Relaxed surfaces of BaCo2Ni7O18 (C2/m)

Miller indices refer to the conventional cell with roughly a = 14.5 Å, b = 8.4 Å, c = 6.4 Å, beta = 104.7°. A slab's termination, or an adsorbate's site, needn't be the most stable one. Unless it was free, the lattice is the bulk crystal's, which may come from another functional.

A (22-1) slab (4 Ba, 8 Co, 28 Ni and 72 O atoms), relaxed in r2SCAN+rVV10+U with the first 56 atoms held:
112
Lattice="8.3078 0 0 1.6888 13.7889 0 0 0 30.0466" pbc="T T F"
O 2.229 5.37 12.28
O 4.974 5.359 12.269
O 7.792 5.353 12.262
O 3.613 7.429 12.348
O 6.389 7.439 12.329
O 9.147 7.436 12.348
Co 2.387 13.283 12.322
Ni 5.151 13.285 12.313
Ni 7.91 13.264 12.306
Ba 7.69 2.696 12.856
O 2.098 0.032 13.443
O 4.843 0.022 13.433
Ni 0.851 5.916 13.406
Ni 3.61 5.895 13.399
Co 6.374 5.897 13.39
O 2.372 11.741 13.384
O 7.922 11.744 13.364
O 5.147 11.751 13.364
O 7.588 0.039 13.451
O 0.862 4.354 14.432
O 3.609 4.352 14.444
O 6.356 4.33 14.455
O 2.227 6.43 14.534
O 4.974 6.429 14.546
O 7.788 6.452 14.523
Ni 3.762 12.286 14.489
Ni 6.531 12.285 14.486
Ni 9.302 12.286 14.493
O 6.556 10.744 15.528
O 3.738 10.75 15.535
O 9.3 10.761 15.546
Ni 2.226 4.887 15.579
Ni 4.986 4.866 15.572
Co 7.77 4.885 15.588
O 2.378 12.82 15.614
O 5.153 12.831 15.595
O 7.911 12.827 15.614
Ba 6.454 8.087 16.122
O 4.997 3.346 16.631
O 7.755 3.343 16.65
O 2.223 3.354 16.63
O 0.862 5.423 16.709
O 3.607 5.413 16.699
O 6.352 5.43 16.717
Ni 2.374 11.286 16.665
Co 5.138 11.288 16.656
Ni 7.922 11.307 16.672
O 2.373 9.743 17.711
O 5.12 9.721 17.721
O 7.934 9.745 17.698
Ni 0.838 3.888 17.755
Ni 3.606 3.887 17.752
Ni 6.377 3.889 17.759
O 3.738 11.82 17.813
O 6.552 11.843 17.789
O 9.299 11.821 17.8
O 2.21 7.447 7.917
O 5.014 7.431 7.92
O 7.767 7.444 7.933
O 3.468 0.034 9.044
O 6.211 0.042 9.033
Co 3.613 7.757 8.965
Ni 6.385 7.804 8.996
Ni 9.144 7.81 8.994
O 2.399 13.778 9.042
Ni 2.079 0.414 10.104
Ni 4.843 0.403 10.11
Co 7.622 0.357 10.077
O 0.844 6.346 10.1
O 3.606 6.339 10.095
O 6.389 6.338 10.107
O 2.23 8.408 10.143
O 4.993 8.406 10.136
O 7.766 8.406 10.137
O 0.69 1.033 11.225
Ni 2.223 6.884 11.206
Ni 5.003 6.877 11.209
Ni 7.767 6.906 11.207
O 3.785 12.713 11.196
O 6.526 12.713 11.199
O 9.291 12.718 11.202
O 3.467 1.002 11.253
O 6.237 1.004 11.258
Ba 3.608 10.082 11.65
Ni 3.753 10.242 18.848
Ni 9.301 10.257 18.849
O 0.852 2.399 18.885
O 3.611 2.404 18.861
O 6.359 2.396 18.862
O 2.231 4.456 18.855
O 4.986 4.467 18.854
O 7.761 4.45 18.859
Co 6.532 10.269 18.865
Ba 5.149 13.689 18.888
O 3.758 8.731 19.882
O 6.526 8.722 19.904
O 9.295 8.731 19.877
Ni 5 3.043 20.003
Ni 7.76 3.009 19.99
Co 2.202 3.078 20.024
O 2.37 10.784 19.968
O 5.117 10.818 19.977
O 7.939 10.786 19.99
Ni 2.371 9.294 21.024
Ni 5.144 9.308 21.025
Ni 7.909 9.293 21.023
O 3.622 3.349 21.091
O 0.816 3.415 21.065
O 6.376 3.378 21.066
O 3.748 9.624 22.109
O 6.528 9.648 22.1
O 9.303 9.61 22.109

A (40-1) slab (4 Ba, 8 Co, 28 Ni and 72 O atoms), relaxed in r2SCAN+rVV10+U with the first 44 atoms held:
112
Lattice="8.3011 0 0 -4.1505 13.2574 0 0 0 29.1713" pbc="T T F"
O 0 4.255 12.22
O 2.783 4.278 12.218
O 5.518 4.278 12.218
O 4.151 12.839 12.448
O -1.389 12.856 12.455
O 1.389 12.856 12.455
Ni -2.77 11.684 12.892
Ni 0 11.711 12.892
Ni 2.77 11.684 12.892
O -1.379 10.52 13.306
O 1.379 10.52 13.306
O 4.151 10.52 13.336
Ba 0 8.175 13.46
O -1.379 5.83 13.613
O 1.379 5.83 13.613
O 4.151 5.829 13.584
Ni 0 4.638 14.028
Ni 2.77 4.666 14.028
Ni 5.531 4.666 14.028
O 1.389 3.493 14.465
O 4.151 3.511 14.472
O 6.912 3.493 14.465
O -2.783 12.072 14.702
O 0 12.095 14.7
O 2.783 12.072 14.702
Co -1.397 10.9 15.16
Co 1.397 10.9 15.16
Ni 4.151 10.9 15.16
O -2.783 9.728 15.617
O 0 9.705 15.62
O 2.783 9.728 15.617
O 0 5.031 15.848
O 2.762 5.049 15.855
O 5.54 5.049 15.855
Ni 1.381 3.876 16.292
Ni 4.151 3.904 16.292
Ni 6.921 3.876 16.292
O 0 2.713 16.736
O 2.772 2.712 16.706
O 5.53 2.712 16.706
Ba 4.151 0.367 16.86
O -1.379 11.28 17.013
O 1.379 11.28 17.013
O 4.151 11.279 16.983
O 0 1.118 7.933
O 2.775 1.064 7.877
O 5.526 1.064 7.877
Co 1.399 0.042 8.386
Co 6.902 0.042 8.386
Ni 4.151 0.057 8.413
O -1.365 12.099 8.818
O 1.365 12.099 8.818
O 4.151 12.105 8.8
O -1.389 7.336 9.036
O 1.389 7.336 9.036
O 4.151 7.323 9.04
Ni 0 6.326 9.524
Ni 2.772 6.309 9.538
Ni 5.53 6.309 9.538
Ba 0 2.765 9.948
O -1.381 5.076 9.886
O 1.381 5.076 9.886
O 4.151 5.099 9.933
O 1.381 0.367 10.182
O 4.151 0.376 10.2
O 6.92 0.367 10.182
Ni 4.151 12.439 10.611
Ni -1.382 12.462 10.625
Ni 1.382 12.462 10.625
O -2.762 11.298 11.068
O 0 11.312 11.08
O 2.762 11.298 11.068
O 0 6.631 11.306
O 2.778 6.621 11.318
O 5.523 6.621 11.318
Co -1.395 5.443 11.751
Co 1.395 5.443 11.751
Ni 4.151 5.445 11.757
Ni -2.77 10.116 17.428
Ni 0 10.086 17.427
Ni 2.77 10.116 17.428
O -1.395 8.928 17.847
O 1.395 8.928 17.847
O 4.151 8.947 17.861
O 1.368 4.292 18.091
O 4.151 4.31 18.081
O 6.933 4.292 18.091
Ni 0 3.139 18.567
Co 2.754 3.134 18.572
Co 5.547 3.134 18.572
O 1.372 1.978 19.047
O 6.929 1.978 19.047
O 4.151 1.961 19.052
O 0 10.438 19.253
O -2.76 10.456 19.264
O 2.76 10.456 19.264
Ni -1.374 9.247 19.663
Ni 1.374 9.247 19.663
Ni 4.151 9.291 19.67
Ba 4.151 6.008 20.008
O 2.782 8.232 20.224
O 5.519 8.232 20.224
O 0 8.27 20.251
O 0 3.558 20.375
O 2.776 3.59 20.415
O 5.526 3.59 20.415
Ni 1.382 2.369 20.816
Ni 4.151 2.356 20.825
Ni 6.92 2.369 20.816
O 0 1.381 21.369
O 2.762 1.37 21.372
O 5.539 1.37 21.372

A (20-1) slab (2 Ba, 4 Co, 14 Ni and 36 O atoms), relaxed in r2SCAN+rVV10+U with the first 19 atoms held:
56
Lattice="8.3011 0 0 -4.1505 8.5157 0 0 0 24.7421" pbc="T T F"
Ba 4.151 6.696 10.602
O 1.379 0.392 11.397
O 4.151 0.38 11.425
O 6.922 0.392 11.397
Ni 0 1.65 11.493
Ni 2.77 1.624 11.482
Ni 5.531 1.624 11.482
O -1.389 2.874 11.549
O 1.389 2.874 11.549
O 4.151 2.86 11.536
Co 1.397 0 13.248
Ni 4.151 0 13.248
Co 6.904 0 13.248
O 4.151 7.236 13.193
O -1.367 7.258 13.2
O 1.367 7.258 13.2
O 0 1.279 13.303
O 2.783 1.257 13.296
O 5.518 1.257 13.296
O -1.367 3.627 7.911
O 1.367 3.627 7.911
O 4.151 3.644 7.898
O -1.374 6.04 7.937
O 1.374 6.04 7.937
Ni 0 4.904 8.025
Co 2.752 4.908 8.003
Co 5.549 4.908 8.003
O 4.151 6.07 8.056
O 0 2.004 9.672
O 2.762 1.996 9.655
O 5.539 1.996 9.655
Ni -1.381 3.24 9.713
Ni 1.381 3.24 9.713
Ni 4.151 3.223 9.691
O 0 4.483 9.792
O 2.767 4.478 9.776
O 5.534 4.478 9.776
O 0 5.633 14.913
O 2.757 5.624 14.894
O 5.544 5.624 14.894
Ni -1.383 6.876 15.007
Ni 1.383 6.876 15.007
Ni 4.151 6.854 14.997
O -2.776 8.111 15.106
O 0 8.116 15.079
O 2.776 8.111 15.106
Ba 0 2.015 15.765
Ni 2.778 5.149 16.677
Ni 5.524 5.149 16.677
Ni 0 5.186 16.699
O -1.367 3.992 16.774
O 1.367 3.992 16.774
O 4.151 4.017 16.813
O -1.39 6.417 16.821
O 1.39 6.417 16.821
O 4.151 6.403 16.809

A (511) slab (5 Ba, 10 Co, 35 Ni and 90 O atoms), relaxed in r2SCAN+rVV10+U:
140
Lattice="10.4961 0 0 -4.9386 15.6282 0 0 0 31.0183" pbc="T T F"
O 2.521 13.794 8.07
O 4.824 12.414 8.741
Ni 1.195 14.615 8.871
O 6.884 0.505 9.428
O -0.345 15.353 9.422
O -3.417 10.958 9.466
Ni 3.399 13.126 9.499
O -1.223 9.469 10.229
Ni 5.635 11.695 10.178
O 4.124 14.647 10.175
Co 5.343 1.222 10.262
O 1.798 13.775 10.33
Ni -2.666 10.209 10.931
O -4.13 13.188 10.912
O 3.827 1.94 10.952
O 6.133 2.759 10.954
O 0.965 7.997 10.977
O 4.016 12.259 11.016
Ni 2.603 15.336 10.995
Ba -2.384 15.388 11.046
O 5.995 0.405 11.749
O 8.346 1.23 11.677
O 3.138 6.524 11.719
Ni -0.492 8.716 11.688
O 6.206 10.789 11.713
O -1.931 11.677 11.692
Co 4.799 13.846 11.719
Ni 4.552 3.384 11.795
O 3.085 4.1 12.407
O 5.351 4.939 12.436
Ni 1.694 7.221 12.423
Ni 6.797 1.931 12.462
O -2.095 9.324 12.466
O 0.222 10.183 12.462
Co -3.49 12.335 12.471
O 3.244 14.532 12.519
O 5.624 15.384 12.453
Ni 8.989 0.419 13.222
O 5.259 2.572 13.245
O 7.592 3.445 13.179
Ni 3.783 5.615 13.169
O 0.057 7.769 13.216
O 2.408 8.673 13.223
Ni -1.328 10.827 13.241
O -2.699 13.881 13.231
Ba 4.067 10.761 13.325
O 5.439 13.018 13.28
O 7.451 1.086 13.998
O 9.787 1.93 13.954
Ni 6.017 4.137 13.964
O 2.231 6.256 13.964
O 4.587 7.133 13.973
Co 0.835 9.318 14.003
O -2.873 11.498 14.022
O -0.54 12.346 13.991
Ni -4.277 14.526 14.002
O 1.457 0.41 14.732
Ni 8.231 2.617 14.707
O 4.475 4.768 14.737
O 6.784 5.643 14.704
Co 3.039 7.774 14.768
O -0.726 10.002 14.781
O 1.648 10.843 14.77
Ni -2.093 13.008 14.757
O 4.671 15.2 14.752
O 9.024 4.111 15.44
Ni -0.097 1.089 15.497
O 6.664 3.254 15.476
Ba -0.009 6.291 15.509
Ni 5.239 6.291 15.509
O 3.814 9.327 15.542
Ni 0.079 11.493 15.521
O -3.651 13.68 15.525
O -1.305 14.529 15.493
O 1.454 8.47 15.578
O 8.83 1.738 16.249
O 0.708 2.58 16.237
Co 7.439 4.807 16.25
O 3.694 6.939 16.315
O 6.003 7.814 16.281
Ni 2.247 9.964 16.311
O -1.475 12.171 16.287
O 0.868 13.01 16.267
Ni -2.864 15.201 16.261
O 0.522 0.235 17.027
O 2.855 1.083 16.997
Co -0.853 3.264 17.015
O 5.891 5.449 17.045
O 3.027 11.495 17.02
Ni -0.679 13.684 17.016
O 8.247 6.326 17.054
Ni 4.461 8.444 17.054
O 0.691 10.652 17.064
Ba 6.412 1.821 17.693
O 0.1 15.192 17.738
Ni 1.31 1.754 17.778
O 8.07 3.908 17.795
O -0.075 4.812 17.802
Ni 6.695 6.967 17.849
O 2.886 9.137 17.839
O 5.219 10.009 17.773
Ni 1.489 12.162 17.796
O -2.258 14.328 17.787
Co 3.472 0.246 18.548
O 2.295 13.677 18.5
O -0.24 2.398 18.556
O 2.077 3.257 18.553
Ni 8.784 5.361 18.595
O 5.127 7.642 18.583
O 7.393 8.482 18.611
Ni 3.681 10.651 18.556
O -0.085 12.826 18.565
Ni 5.926 9.197 19.223
O 1.913 0.905 19.326
O 4.272 1.793 19.306
Ni 0.474 3.865 19.33
O 7.34 6.057 19.3
O 2.132 11.351 19.342
O 4.483 12.176 19.269
Co 0.74 14.364 19.299
O 6.462 0.322 20.002
O -0.983 4.584 20.041
Ba -2.573 12.821 19.973
Ni 2.936 12.874 20.024
Ni 2.648 2.373 20.088
O 4.345 9.822 20.064
O 6.651 10.642 20.066
O -0.826 15.021 20.106
O 3.741 14.435 20.689
Ni 4.844 0.887 20.841
O 1.205 3.113 20.789
Co 5.135 11.359 20.756
O 1.415 13.562 20.843
Ni 2.14 15.083 21.519
O 3.399 1.623 21.552
O 3.594 12.076 21.59
O 5.884 12.857 21.597
Ni 4.345 13.595 22.147
O 5.654 0.167 22.278
O 3.019 14.415 22.948

A (11-2) slab (4 Ba, 8 Co, 28 Ni and 72 O atoms), relaxed in r2SCAN+rVV10+U with the first 38 atoms held:
112
Lattice="8.3078 0 0 -1.2225 15.0355 0 0 0 27.2199" pbc="T T F"
Ba 2.307 9.478 11.615
O 3.774 14.05 11.906
O 6.533 14.035 11.919
O 1 14.056 11.911
Ni 2.226 0.868 12.113
Ni 4.986 0.857 12.094
Co 7.77 0.861 12.119
O 2.227 2.72 12.326
O 4.974 2.71 12.334
O 7.788 2.743 12.332
O -0.409 11.881 12.905
O 2.409 11.881 12.895
O 5.153 11.882 12.92
Ni -0.385 13.728 13.112
Ni 2.383 13.729 13.109
Ni 5.155 13.726 13.115
O 0.862 0.538 13.319
O 3.607 0.537 13.305
O 6.352 0.538 13.329
O 0.973 9.676 13.893
O 3.787 9.709 13.891
O 6.534 9.7 13.899
Co 0.991 11.559 14.106
Ni 3.775 11.563 14.131
Ni 6.534 11.551 14.112
O 1.005 13.42 14.306
O 3.764 13.405 14.319
O 6.538 13.399 14.314
Ba 6.454 2.941 14.61
O -0.386 7.512 14.901
O 2.372 7.497 14.914
O 5.147 7.518 14.906
Ni -0.398 9.355 15.089
Co 2.387 9.359 15.114
Ni 5.151 9.366 15.108
O -0.409 11.209 15.329
O 2.405 11.242 15.327
O 5.152 11.218 15.321
O 3.769 10.16 7.084
O 2.171 7.877 7.981
O 5.039 7.891 8.024
Co 2.448 9.618 8.04
O -0.514 8.137 8.183
Ni 5.072 9.763 8.317
O 5.728 11.509 8.305
Ni -0.616 9.871 8.832
O 0.846 5.615 8.971
O 3.606 5.608 8.963
O 6.399 5.663 8.973
O 1.127 10.226 9.041
O 6.977 11.626 8.988
Ni 0.825 7.476 9.198
Co 3.618 7.46 9.17
Ni 6.361 7.518 9.261
O 3.596 9.386 9.398
O 6.221 9.313 9.643
Ba 5.608 13.822 9.585
O 2.232 3.42 9.931
O 4.97 3.42 9.912
O 7.79 3.433 9.915
Ni 4.997 5.266 10.147
Ni 2.232 5.26 10.159
Ni 7.767 5.274 10.17
O -0.521 7.136 10.429
O 2.215 7.112 10.394
O 4.979 7.1 10.398
O 6.358 1.147 10.88
O 0.856 1.195 10.905
O 3.612 1.198 10.902
Ni 0.841 3.067 11.124
Ni 3.609 3.069 11.117
Co 6.38 3.066 11.092
O 3.614 4.904 11.344
O 6.383 4.919 11.339
O 0.843 4.902 11.359
O 0.984 5.37 15.884
O 3.748 5.358 15.892
O 6.538 5.352 15.889
Ni 0.992 7.182 16.125
Ni 3.763 7.178 16.121
Ni 6.527 7.175 16.118
O 3.789 9.044 16.314
O 6.531 9.04 16.297
O 0.966 9.07 16.329
O 2.366 3.178 16.633
O 5.114 3.142 16.701
O 7.916 3.163 16.685
O 3.715 0.936 17.01
O 0.986 0.943 17.075
Ni -0.4 4.959 17.094
Ni 2.371 4.96 17.06
Co 5.133 4.966 17.105
O 6.503 0.769 17.289
O -0.402 6.827 17.326
O 2.375 6.828 17.319
O 5.152 6.857 17.315
Ba 1.098 11.826 17.484
Ni 1.001 2.642 17.768
Ni 3.719 2.648 17.763
Co 6.524 2.629 17.844
Ni 2.382 0.119 17.951
O -0.973 13.569 18.012
Ni 4.962 0.296 18.151
Ni 7.964 0.302 18.23
O 0.991 4.482 18.237
O 3.713 4.463 18.249
O 6.55 4.484 18.26
O 2.521 14.027 18.416
O 2.354 2.039 18.833
O 5.092 1.957 18.866
O 7.952 2.005 18.891
O -0.147 14.263 18.951

A (311) slab (4 Ba, 8 Co, 28 Ni and 72 O atoms), relaxed in r2SCAN+rVV10+U:
112
Lattice="10.4961 0 0 1.6265 11.3211 0 0 0 30.6735" pbc="T T F"
O 9.105 10.609 8.072
Ni 6.148 0.238 8.695
O 6.888 1.837 8.965
O 11.401 9.411 9.007
O 4.601 1.055 9.088
Co 5.338 2.683 9.638
Ni 9.973 10.238 9.613
O 9.061 0.54 10
O 6.121 4.323 10.025
O 3.123 8.142 9.994
O 3.815 3.508 10.179
O 8.361 11.016 10.294
Ni 1.696 8.976 10.563
Ba 2.608 1.331 10.737
Ni 7.534 1.354 10.663
Ni 4.537 5.085 10.715
O 8.333 2.98 11.043
O 5.343 6.736 11.026
O 2.418 10.577 11.016
O 3.071 5.917 11.176
O 5.98 2.173 11.262
O 10.566 9.675 11.273
Ni 3.78 7.549 11.597
Co 9.725 0.046 11.677
Ni 6.782 3.805 11.671
O 10.552 1.691 12.099
O 7.574 5.43 12.075
O 4.6 9.202 12.065
O 8.166 0.868 12.321
O 5.235 4.585 12.304
O 2.241 8.358 12.251
Ni 8.98 2.488 12.721
Ni 5.999 6.253 12.693
Co 3.056 10.012 12.708
O 9.774 4.115 13.141
O 6.77 7.873 13.1
O 2.224 0.358 13.157
O 7.436 3.29 13.348
O 4.453 7.045 13.306
O 11.98 10.858 13.373
Ni 8.218 4.927 13.742
Ni 5.222 8.679 13.733
Ni 0.653 1.151 13.786
Ba 10.571 8.67 13.815
O 1.45 2.784 14.2
O 9.002 6.545 14.16
O 6.015 10.317 14.183
O 9.602 1.963 14.388
O 6.638 5.7 14.361
O 3.684 9.495 14.387
Ni 10.398 3.599 14.824
Co 7.415 7.368 14.794
Ni 4.467 11.124 14.814
O 3.633 1.444 15.23
O 11.19 5.212 15.249
O 8.222 9.012 15.245
O 1.288 0.626 15.443
O 8.821 4.38 15.429
O 5.853 8.18 15.424
Ni 6.645 9.793 15.849
Ni 2.08 2.268 15.86
Co 9.628 6.024 15.88
O 5.814 0.108 16.285
O 2.863 3.896 16.286
O 10.405 7.692 16.313
O 0.533 3.075 16.49
O 8.041 6.847 16.513
O 5.097 10.608 16.474
Ni 4.268 0.92 16.888
Ni 1.325 4.713 16.94
Ba 6.473 4.722 16.858
Ni 8.825 8.465 16.932
O 5.063 2.534 17.301
O 9.607 10.102 17.325
O 2.094 6.347 17.367
O 2.697 1.713 17.516
O 7.27 9.277 17.532
O 10.273 5.519 17.573
Co 3.492 3.379 17.966
Ni 11.044 7.139 17.981
Ni 8.063 10.904 17.952
O 7.251 1.203 18.352
O 4.306 5.034 18.422
O 1.312 8.807 18.369
O 4.864 0.38 18.574
O 1.947 4.19 18.608
O 9.47 7.961 18.598
Co 5.692 2.025 18.997
Ni 10.262 9.587 19.002
Ni 2.767 5.843 19.076
O 6.477 3.717 19.401
O 11.063 11.219 19.411
O 3.476 7.475 19.497
O 1.204 6.655 19.648
O 8.711 10.412 19.63
O 4.129 2.815 19.657
Ba 2.313 0.74 19.936
Ni 7.882 0.717 20.01
Ni 2.01 8.307 19.958
Ni 4.851 4.416 20.111
O 8.683 2.376 20.379
O 2.732 9.883 20.495
O 10.922 9.069 20.648
O 6.356 1.531 20.673
O 3.424 5.249 20.679
Co 11.706 10.709 21.036
Ni 7.07 3.154 21.061
O 0.32 1.016 21.586
O 8.528 0.233 21.709
O 5.642 3.98 21.667
Ni 9.268 1.833 21.979
O 7.938 2.783 22.602

A (310) slab (3 Ba, 6 Co, 21 Ni and 54 O atoms), relaxed in r2SCAN+rVV10+U with the first 34 atoms held:
84
Lattice="6.4233 0 0 1.5985 14.2927 0 0 0 29.7536" pbc="T T F"
O 4.615 5.42 12.344
O 5.136 10.187 12.348
O 4.055 0.673 12.374
O 6.652 4.387 13.339
O 7.175 9.162 13.314
O 7.727 13.936 13.355
Ni 5.336 1.327 13.534
Ni 5.912 6.076 13.508
Ni 6.423 10.848 13.521
O 4.596 3.016 13.703
O 5.12 7.76 13.687
O 5.671 12.534 13.728
O 6.633 1.982 14.698
O 0.77 6.73 14.668
O 1.287 11.509 14.694
Ni 5.888 3.67 14.881
Co 6.423 8.449 14.873
Ni 6.958 13.199 14.881
O 5.12 5.357 15.041
O 4.596 0.596 15.067
O 5.671 10.152 15.071
Ba 3.212 7.232 15.559
O 0.752 4.312 16.047
O 1.304 9.107 16.076
O 1.827 13.868 16.051
Ni 5.888 1.265 16.237
Co 6.423 6.015 16.244
Ni 6.958 10.793 16.236
O 5.136 2.955 16.423
O 5.653 7.734 16.45
O 6.214 12.481 16.42
O 0.752 1.93 17.389
O 1.304 6.704 17.431
O 1.827 11.448 17.415
O 6.482 14.056 7.921
Ni 4.359 1.429 8.23
O 3.812 3.104 8.172
O 5.644 2.107 9.269
O 6.586 11.645 9.294
Ni 4.837 3.819 9.489
Ni 5.969 13.274 9.463
O 3.505 0.7 9.631
O 4.22 5.458 9.576
O 6.133 4.451 10.641
O 6.594 9.289 10.623
O 7.193 13.974 10.61
Co 4.839 1.388 10.813
Ni 5.307 6.146 10.84
Ni 5.975 10.9 10.826
O 4.681 7.769 10.921
O 4.097 3.093 10.981
O 5.102 12.587 10.971
Ba 1.642 0.092 11.594
O 6.141 2.039 12.008
O 6.642 6.808 11.965
O 7.192 11.576 11.982
Ni 5.883 8.502 12.103
Ni 5.377 3.738 12.169
Co 6.419 13.246 12.174
Ni 6.431 3.616 17.583
Ni 7.493 13.13 17.581
Ni 6.959 8.384 17.666
O 5.111 0.533 17.762
O 5.656 5.277 17.787
O 6.224 10.076 17.805
O 1.289 4.288 18.748
O 2.344 13.792 18.738
O 1.812 9.099 18.769
Co 6.421 1.219 18.933
Ni 6.872 5.973 18.934
Ni 7.6 10.718 18.917
O 5.68 2.911 19.144
O 6.74 12.404 19.14
O 6.257 7.59 19.154
Ba 4.778 14.142 19.56
O 1.368 1.883 20.081
O 2.341 11.411 20.109
Ni 0.507 3.602 20.265
Co 1.695 13.051 20.272
O 5.662 0.463 20.54
O 6.313 5.222 20.474
O 2.895 13.843 21.442
Ni 0.548 1.194 21.531
O 6.447 2.833 21.845

A (40-1) slab (4 Ba, 8 Co, 28 Ni and 72 O atoms), relaxed in r2SCAN+rVV10+U with the first 43 atoms held:
112
Lattice="8.3011 0 0 -4.1505 13.2574 0 0 0 29.2753" pbc="T T F"
O 1.389 3.493 12.305
O 4.151 3.511 12.312
O 6.912 3.493 12.305
O -2.783 12.072 12.542
O 0 12.095 12.54
O 2.783 12.072 12.542
Co -1.397 10.9 13
Co 1.397 10.9 13
Ni 4.151 10.9 13
O -2.783 9.728 13.457
O 0 9.705 13.46
O 2.783 9.728 13.457
O 0 5.031 13.688
O 2.762 5.049 13.695
O 5.54 5.049 13.695
Ni 1.381 3.876 14.132
Ni 4.151 3.904 14.132
Ni 6.921 3.876 14.132
O 2.772 2.712 14.546
O 5.53 2.712 14.546
O 0 2.713 14.576
Ba 4.151 0.367 14.7
O 4.151 11.279 14.823
O -1.379 11.28 14.853
O 1.379 11.28 14.853
Ni -2.77 10.116 15.267
Ni 0 10.088 15.267
Ni 2.77 10.116 15.267
O -1.389 8.943 15.704
O 1.389 8.943 15.704
O 4.151 8.961 15.712
O 1.367 4.264 15.942
O 4.151 4.287 15.939
O 6.934 4.264 15.942
Ni 0 3.092 16.399
Co 2.754 3.092 16.399
Co 5.547 3.092 16.399
O 1.367 1.92 16.857
O 4.151 1.897 16.86
O 6.934 1.92 16.857
O -2.762 10.498 17.094
O 0 10.481 17.087
O 2.762 10.498 17.094
O 1.354 0.294 8.016
O 4.151 0.269 7.952
O 6.947 0.294 8.016
Ni 4.151 12.428 8.463
Ni -1.379 12.528 8.508
Ni 1.379 12.528 8.508
O -2.74 11.283 8.892
O 0 11.34 8.913
O 2.74 11.283 8.892
O 0 6.706 9.178
O 2.791 6.688 9.237
O 5.51 6.688 9.237
Ba 0 1.998 9.622
Co -1.414 5.644 9.664
Co 1.414 5.644 9.664
Ni 4.151 5.624 9.682
O 0 4.418 10.034
O 2.765 4.374 10.039
O 5.536 4.374 10.039
O 4.151 12.778 10.314
O -1.413 12.864 10.315
O 1.413 12.864 10.315
Ni -2.766 11.644 10.731
Ni 2.766 11.644 10.731
Ni 0 11.718 10.734
O -1.37 10.524 11.145
O 1.37 10.524 11.145
Ba 0 8.235 11.194
O 4.151 10.486 11.179
O -1.385 5.865 11.476
O 1.385 5.865 11.476
O 4.151 5.855 11.487
Ni 0 4.68 11.877
Ni 2.772 4.68 11.871
Ni 5.53 4.68 11.871
Ni -1.382 9.335 17.538
Ni 1.382 9.335 17.538
Ni 4.151 9.361 17.553
O 0 8.167 17.972
O 2.773 8.178 17.997
O 5.528 8.178 17.997
O 0 3.46 18.226
O 2.771 3.457 18.255
O 5.531 3.457 18.255
Ba 4.151 5.787 18.336
Ni 1.378 2.298 18.674
Ni 4.151 2.272 18.675
Ni 6.923 2.298 18.674
O 0 1.136 19.109
O 2.76 1.12 19.113
O 5.541 1.12 19.113
O -1.364 9.722 19.339
O 1.364 9.722 19.339
O 4.151 9.721 19.358
Ni 0 8.508 19.757
Co 2.751 8.534 19.789
Co 5.55 8.534 19.789
O -1.378 7.508 20.298
O 1.378 7.508 20.298
O 4.151 7.467 20.265
O 1.381 2.641 20.498
O 6.92 2.641 20.498
O 4.151 2.651 20.484
Ni 0 1.442 20.899
Ni 2.765 1.446 20.899
Ni 5.536 1.446 20.899
O 1.386 0.456 21.456
O 4.151 0.465 21.461
O 6.915 0.456 21.456

A (210) slab (4 Ba, 8 Co, 28 Ni and 72 O atoms), relaxed in r2SCAN+rVV10+U:
112
Lattice="6.4233 0 0 -3.2264 21.739 0 0 0 27.7136" pbc="T T F"
O 0.17 20.524 8.001
O 1.495 17.252 8.187
Ni 0.948 18.904 8.214
O -1.139 8.664 8.751
O 3.842 1.402 8.952
O 2.248 19.82 9.041
Co 1.349 21.521 9.02
O -0.076 5.351 9.059
Ni -0.576 7.025 9.101
O -0.69 11.215 9.7
O 4.378 3.931 9.841
O 0.142 18.482 9.767
Ni 5.033 2.308 9.948
Ni -0.082 9.578 9.898
O 1.679 15.161 9.921
Ni 1.036 16.765 9.881
Ba -1.69 20.633 9.875
O 5.951 0.647 9.983
O 0.71 7.868 9.995
O 4.985 6.558 10.605
O -0.191 13.707 10.577
Ni -0.701 4.826 10.696
O 0.744 21.059 10.677
O 0.041 3.158 10.835
Ni 0.44 12.091 10.779
O 2.282 17.659 10.849
Co 1.513 19.343 10.771
O 1.252 10.391 10.883
O -0.802 9.162 11.512
Ni 1.048 14.638 11.549
O 0.277 16.334 11.508
O 4.47 1.842 11.603
Ni 5.267 0.181 11.668
O 0.643 5.709 11.734
Co -0.09 7.428 11.655
O 1.822 12.957 11.704
O 2.844 20.231 11.764
O 5.032 4.392 12.426
O -0.205 11.665 12.412
O 0.805 18.92 12.437
Ni 5.823 2.736 12.537
Ba 3.093 6.194 12.548
Ni 0.521 9.969 12.533
Ni 1.576 17.206 12.52
O 0.169 1.034 12.633
O 2.357 15.546 12.584
O 1.242 8.263 12.681
O -0.853 7.015 13.335
O 0.352 14.189 13.258
O 1.349 21.47 13.322
Co -0.073 5.287 13.443
Ni 1.14 12.525 13.378
Ni 2.12 19.773 13.415
O 0.711 3.584 13.526
O 1.845 10.803 13.526
O 2.887 18.091 13.503
O 5.134 2.288 14.211
O -0.247 9.576 14.187
O 0.888 16.795 14.188
Ni 5.902 0.606 14.299
Ni 0.459 7.854 14.335
Co 1.671 15.092 14.271
O 2.452 13.364 14.378
O -2.977 20.648 14.392
O 1.246 6.19 14.456
O 0.357 12.116 15.032
O 5.664 4.833 15.13
O 1.429 19.345 15.08
Ni 0.023 3.173 15.194
Ni 1.077 10.41 15.18
Ba -1.495 14.185 15.166
Ni 2.199 17.643 15.177
O 0.793 1.459 15.277
O 1.803 8.714 15.302
O 2.99 15.986 15.287
O 5.178 0.148 15.95
O -0.224 7.422 16.009
O 0.956 14.67 15.98
Ni 2.755 20.198 16.046
Co 1.689 12.951 16.059
O 3.551 18.537 16.111
O 1.321 4.045 16.205
Ni 0.551 5.741 16.164
O 2.401 11.217 16.202
O 0.346 9.988 16.831
Co 0.085 1.036 16.943
O 5.74 2.72 16.865
Ni 1.158 8.288 16.935
O 1.557 17.221 16.878
Ni 2.299 15.553 17.017
O -2.372 21.059 17.037
O 1.789 6.672 17.137
O 3.037 13.821 17.108
O 0.888 12.51 17.719
O 2.071 19.732 17.731
Ni 0.562 3.614 17.833
O -0.08 5.218 17.792
Ni 1.68 10.801 17.816
Ni 2.989 18.071 17.765
Ba 0.062 21.485 17.838
O 1.457 1.897 17.947
O 3.644 16.447 17.873
O 2.289 9.164 18.014
Ni 2.175 13.354 18.613
O 5.774 0.559 18.673
O 1.675 15.028 18.655
Co -2.977 20.597 18.694
O -2.244 18.977 18.761
O 2.737 11.715 18.963
Ni 0.651 1.475 19.5
O 0.104 3.127 19.526
O -1.798 21.594 19.713
